Relaxed structures: I4/m CsAgO(101) on Pnma SrCaGe(101)

2 cells of CsAgO(101) on 2 of SrCaGe(101), with [010] along [010]; the film is strained by +2.9% and −2.7% in the plane and −0.4% along its normal. The learned potential PET-MAD placed the film on the substrate, for up to three pairs of terminations. DFT then relaxed up to 6 Å on each side of the interface, with the rest of the substrate held and the rest of the film rigid, and the same atoms of each slab alone.

The strained slab of I4/m CsAgO(101) alone (32 Ag, 32 Cs and 32 O atoms), relaxed in r2SCAN+rVV10:
96
Lattice="9.8453 0 0 0 12.1871 0 0 0 34.56" pbc="T T F"
Cs 5.908 8.192 6.892
Cs 2.334 2.349 7.016
O 2.205 0.013 8.082
O 6.914 6.102 8.06
Cs 1.975 5.706 8.506
Cs 7.136 11.645 8.47
Ag 5.449 4.816 8.607
Ag 8.398 4.846 8.642
Ag 3.645 10.904 8.639
Ag 0.738 10.979 8.754
O 0.078 3.632 9.318
O 3.962 3.552 9.252
O 5.114 9.614 9.28
O 9.094 9.797 9.518
Ag 5.471 2.36 10.028
Ag 8.437 2.41 10.069
Ag 3.636 8.442 10.111
Ag 0.711 8.544 10.219
Cs 7.15 7.887 10.499
Cs 2.026 1.79 10.578
O 6.963 1.175 10.816
O 2.161 7.249 10.913
Cs 0.178 5.283 12.024
Cs 4.078 5.268 12.003
Cs 5.096 11.372 11.992
Cs 8.94 11.424 12.05
O 2.117 3.382 13.159
O 7.04 9.476 13.159
Cs 7.035 2.605 13.609
Cs 2.112 8.699 13.609
Ag 0.689 2.115 13.901
Ag 3.537 2.106 13.902
Ag 5.612 8.209 13.901
Ag 8.459 8.2 13.902
O 9.121 0.844 14.649
O 4.198 6.937 14.649
O 4.952 0.837 14.651
O 0.03 6.93 14.651
Ag 5.613 5.663 15.396
Ag 8.459 5.656 15.397
Ag 3.536 11.75 15.397
Ag 0.69 11.757 15.396
Cs 2.114 5.166 15.689
Cs 7.037 11.26 15.689
O 7.033 4.388 16.138
O 2.111 10.482 16.138
Cs 5.093 2.476 17.268
Cs 8.979 2.49 17.266
Cs 0.17 8.569 17.268
Cs 4.056 8.583 17.266
O 7.04 0.575 18.394
O 2.117 6.668 18.394
Cs 7.035 5.891 18.844
Cs 2.112 11.985 18.844
Ag 0.689 5.402 19.136
Ag 3.537 5.392 19.137
Ag 5.612 11.495 19.136
Ag 8.459 11.486 19.137
O 4.952 4.123 19.886
O 9.121 4.13 19.884
O 0.03 10.216 19.886
O 4.198 10.224 19.884
Ag 3.536 2.849 20.631
Ag 0.69 2.856 20.631
Ag 5.613 8.949 20.631
Ag 8.459 8.942 20.631
Cs 7.037 2.359 20.924
Cs 2.114 8.453 20.924
O 2.111 1.581 21.373
O 7.033 7.674 21.373
Cs 5.07 5.756 22.465
Cs 0.147 11.85 22.465
Cs 8.962 5.801 22.554
Cs 4.039 11.895 22.554
O 7.021 3.845 23.686
O 2.098 9.939 23.686
Cs 2.045 3.178 24.036
Cs 6.967 9.271 24.036
Ag 8.481 2.564 24.381
Ag 3.559 8.658 24.381
Ag 5.562 2.641 24.496
Ag 0.639 8.735 24.496
O 0.115 1.294 25.034
O 5.037 7.388 25.034
O 4.11 1.452 25.341
O 9.032 7.545 25.341
Ag 8.502 0.081 25.8
Ag 3.58 6.175 25.8
Ag 5.593 0.158 25.96
Ag 0.67 6.252 25.96
Cs 7.021 5.548 26.068
Cs 2.098 11.642 26.068
O 2.125 4.944 26.486
O 7.048 11.037 26.486
Cs 3.232 2.917 27.742
Cs 8.155 9.011 27.742

The interface (32 Ag, 32 Ca, 32 Cs, 32 Ge, 32 O and 32 Sr atoms), relaxed in r2SCAN+rVV10:
192
Lattice="9.8453 0 0 0 12.1871 0 0 0 60.48" pbc="T T F"
Sr 3.701 10.881 7.633
Sr 8.624 10.881 7.633
Ge 1.232 0.916 8.122
Ge 6.155 0.916 8.122
Sr 1.228 4.001 8.128
Sr 6.151 4.001 8.128
Ca 3.688 7.086 8.451
Ca 8.61 7.086 8.451
Ge 1.225 8.584 9.016
Ge 6.147 8.584 9.016
Ca 3.694 1.687 9.461
Ca 8.617 1.687 9.461
Ge 3.69 4.643 10.436
Ge 8.613 4.643 10.436
Ca 1.236 11.292 10.38
Ca 6.158 11.292 10.38
Ca 1.23 6.311 11.087
Ca 6.153 6.311 11.087
Sr 3.693 8.887 11.659
Sr 8.616 8.887 11.659
Sr 1.232 2.481 11.869
Sr 6.154 2.481 11.869
Ge 3.694 12.121 11.988
Ge 8.617 12.121 11.988
Sr 3.692 5.256 13.791
Sr 8.615 5.256 13.791
Ge 1.231 7.857 13.811
Ge 6.153 7.857 13.811
Sr 1.231 11.118 14.052
Sr 6.153 11.118 14.052
Ca 3.692 1.522 14.521
Ca 8.615 1.522 14.521
Ge 1.231 3.21 15.094
Ge 6.153 3.21 15.094
Ca 3.692 8.628 15.419
Ca 8.615 8.628 15.419
Ca 1.231 6.03 16.308
Ca 6.153 6.03 16.308
Ge 3.692 11.447 16.632
Ge 8.615 11.447 16.632
Ca 1.231 0.948 17.206
Ca 6.153 0.948 17.206
Sr 3.692 3.54 17.675
Sr 8.615 3.54 17.675
Ge 3.692 6.8 17.916
Ge 8.615 6.8 17.916
Sr 1.231 9.402 17.936
Sr 6.153 9.402 17.936
Sr 3.692 12.074 19.841
Sr 8.615 12.074 19.841
Ge 1.231 2.489 19.861
Ge 6.153 2.489 19.861
Sr 1.231 5.749 20.102
Sr 6.153 5.749 20.102
Ca 3.692 8.34 20.571
Ca 8.615 8.34 20.571
Ge 1.231 10.028 21.145
Ge 6.153 10.028 21.145
Ca 3.692 3.259 21.469
Ca 8.615 3.259 21.469
Ca 1.231 0.661 22.358
Ca 6.153 0.661 22.358
Ge 3.692 6.078 22.683
Ge 8.615 6.078 22.683
Ca 1.231 7.766 23.256
Ca 6.153 7.766 23.256
Sr 3.692 10.358 23.726
Sr 8.615 10.358 23.726
Ge 3.692 1.431 23.966
Ge 8.615 1.431 23.966
Sr 1.231 4.033 23.986
Sr 6.153 4.033 23.986
Ge 6.137 9.344 25.831
Sr 3.703 6.812 25.872
Sr 8.601 6.788 25.912
Ge 1.28 9.302 25.867
Sr 1.287 0.33 26.112
Sr 6.104 0.353 26.245
Ca 8.553 2.913 26.587
Ca 3.703 2.994 26.61
Ge 6.127 4.696 27.222
Ge 1.187 4.631 27.27
Ca 8.655 10.112 27.429
Ca 3.73 10.139 27.733
Ca 1.298 7.473 28.436
Ca 6.087 7.693 28.4
Ge 3.624 0.737 28.681
Ge 8.562 0.787 28.719
Ca 1.257 2.238 29.109
Sr 8.457 5.058 29.354
Ca 5.922 2.301 29.598
Sr 3.837 5.086 29.636
Ge 8.636 8.145 29.723
Ge 3.656 8.268 30.045
Sr 1.072 10.502 30.384
Sr 7.225 10.828 30.566
O 5.264 3.857 31.152
O 9.267 11.106 32.183
Cs 9.785 1.755 32.315
Cs 6.146 7.028 32.397
Ag 3.643 3.518 32.523
Ag 6.624 3.477 32.669
Cs 0.464 5.672 33.207
Cs 4.353 11.226 33.339
Ag 7.923 10.218 33.506
Ag 0.856 10.475 33.565
O 2.111 3.329 33.946
O 7.867 3.034 34.236
O 6.507 9.268 34.628
O 2.281 9.772 34.832
Ag 3.415 2.159 34.989
Ag 6.301 1.974 35.066
Ag 7.994 8.037 35.344
Ag 0.97 8.331 35.433
Cs 4.344 7.828 35.615
Cs 9.769 1.556 35.77
O 4.761 0.92 35.92
O 9.528 6.825 35.983
Cs 7.574 4.897 36.943
Cs 6.623 11.094 37.042
Cs 1.662 4.999 37.067
Cs 2.832 11.258 37.162
O 9.573 3.093 38.226
O 4.65 9.187 38.226
Cs 4.645 2.316 38.675
Cs 9.568 8.41 38.675
Ag 1.147 1.817 38.968
Ag 8.145 1.826 38.967
Ag 3.222 7.92 38.967
Ag 6.069 7.911 38.968
O 2.563 0.548 39.718
O 6.731 0.555 39.716
O 1.809 6.648 39.716
O 7.485 6.641 39.718
Ag 3.223 5.374 40.463
Ag 6.069 5.367 40.463
Ag 1.147 11.461 40.463
Ag 8.146 11.468 40.463
Cs 9.57 4.877 40.755
Cs 4.647 10.971 40.755
O 4.643 4.099 41.205
O 9.566 10.193 41.205
Cs 2.703 2.187 42.334
Cs 6.589 2.201 42.333
Cs 1.666 8.294 42.333
Cs 7.626 8.281 42.334
O 4.65 0.286 43.461
O 9.573 6.379 43.461
Cs 4.645 5.603 43.91
Cs 9.568 11.696 43.91
Ag 1.147 5.103 44.203
Ag 8.145 5.113 44.202
Ag 3.222 11.206 44.202
Ag 6.069 11.197 44.203
O 2.563 3.834 44.952
O 6.731 3.841 44.951
O 1.809 9.935 44.951
O 7.485 9.928 44.952
Ag 1.147 2.56 45.698
Ag 8.146 2.567 45.697
Ag 3.223 8.66 45.697
Ag 6.069 8.653 45.698
Cs 4.647 2.07 45.99
Cs 9.57 8.164 45.99
O 9.566 1.292 46.439
O 4.643 7.385 46.439
Cs 6.611 5.464 47.539
Cs 1.688 11.558 47.539
Cs 2.718 5.514 47.61
Cs 7.64 11.607 47.61
O 4.639 3.558 48.753
O 9.562 9.652 48.753
Cs 9.629 2.889 49.105
Cs 4.706 8.982 49.105
Ag 3.182 2.276 49.452
Ag 8.105 8.369 49.452
Ag 6.103 2.355 49.557
Ag 1.18 8.448 49.557
O 1.71 1.001 50.11
O 6.632 7.095 50.11
O 7.557 1.169 50.404
O 2.635 7.263 50.404
Ag 8.095 5.885 50.869
Ag 3.172 11.979 50.869
Ag 1.156 5.962 51.026
Ag 6.079 12.055 51.026
Cs 4.641 5.259 51.134
Cs 9.563 11.353 51.134
O 9.551 4.653 51.553
O 4.628 10.746 51.553
Cs 8.417 2.643 52.81
Cs 3.495 8.736 52.81

The strained slab of I4/m CsAgO(101) alone (32 Ag, 32 Cs and 32 O atoms), relaxed in r2SCAN+rVV10:
96
Lattice="9.8453 0 0 0 12.1871 0 0 0 34.56" pbc="T T F"
Cs 5.867 7.875 6.899
Cs 9.274 2.046 7.015
O 4.76 5.813 8.059
O 9.428 11.903 8.1
Cs 9.704 5.396 8.525
Cs 4.495 11.322 8.474
Ag 6.218 4.521 8.604
Ag 3.272 4.561 8.644
Ag 7.991 10.608 8.662
Ag 1.047 10.682 8.784
O 7.694 3.246 9.248
O 1.744 3.349 9.323
O 6.53 9.311 9.303
O 2.534 9.507 9.561
Ag 6.183 2.054 10.019
Ag 3.224 2.118 10.066
Ag 8.006 8.134 10.13
Ag 1.078 8.245 10.25
Cs 4.493 7.593 10.502
Cs 9.633 1.509 10.584
O 4.691 0.872 10.809
O 9.478 6.938 10.93
Cs 1.64 4.988 12.038
Cs 7.572 4.966 12.013
Cs 6.564 11.081 12.003
Cs 2.726 11.135 12.066
O 9.551 3.09 13.171
O 4.628 9.183 13.171
Cs 4.623 2.313 13.62
Cs 9.546 8.407 13.62
Ag 1.125 1.814 13.913
Ag 8.123 1.823 13.912
Ag 3.2 7.917 13.912
Ag 6.048 7.907 13.913
O 2.541 0.544 14.662
O 6.709 0.552 14.66
O 1.787 6.645 14.66
O 7.464 6.638 14.662
Ag 3.201 5.371 15.407
Ag 6.048 5.364 15.408
Ag 1.125 11.457 15.408
Ag 8.124 11.464 15.407
Cs 9.548 4.874 15.7
Cs 4.625 10.967 15.7
O 4.622 4.096 16.149
O 9.544 10.19 16.149
Cs 2.682 2.184 17.279
Cs 6.567 2.197 17.277
Cs 1.645 8.291 17.277
Cs 7.604 8.277 17.279
O 4.628 0.282 18.405
O 9.551 6.376 18.405
Cs 4.623 5.599 18.855
Cs 9.546 11.693 18.855
Ag 1.125 5.1 19.148
Ag 8.123 5.109 19.146
Ag 3.2 11.203 19.146
Ag 6.048 11.193 19.148
O 2.541 3.831 19.897
O 6.709 3.838 19.895
O 1.787 9.931 19.895
O 7.464 9.924 19.897
Ag 1.125 2.556 20.642
Ag 8.124 2.563 20.642
Ag 6.048 8.65 20.642
Ag 3.201 8.657 20.642
Cs 4.625 2.067 20.935
Cs 9.548 8.16 20.935
O 9.544 1.289 21.384
O 4.622 7.382 21.384
Cs 6.589 5.461 22.484
Cs 1.667 11.554 22.484
Cs 2.696 5.51 22.555
Cs 7.619 11.604 22.555
O 4.617 3.555 23.698
O 9.54 9.648 23.698
Cs 9.607 2.885 24.05
Cs 4.684 8.979 24.05
Ag 3.161 2.272 24.397
Ag 8.083 8.366 24.397
Ag 6.081 2.351 24.502
Ag 1.158 8.445 24.502
O 1.688 0.998 25.054
O 6.61 7.091 25.054
O 7.535 1.166 25.348
O 2.613 7.259 25.348
Ag 8.073 5.882 25.814
Ag 3.15 11.976 25.814
Ag 1.134 5.958 25.97
Ag 6.057 12.052 25.97
Cs 4.619 5.256 26.079
Cs 9.541 11.35 26.079
O 9.529 4.649 26.498
O 4.607 10.743 26.498
Cs 8.396 2.639 27.755
Cs 3.473 8.733 27.755
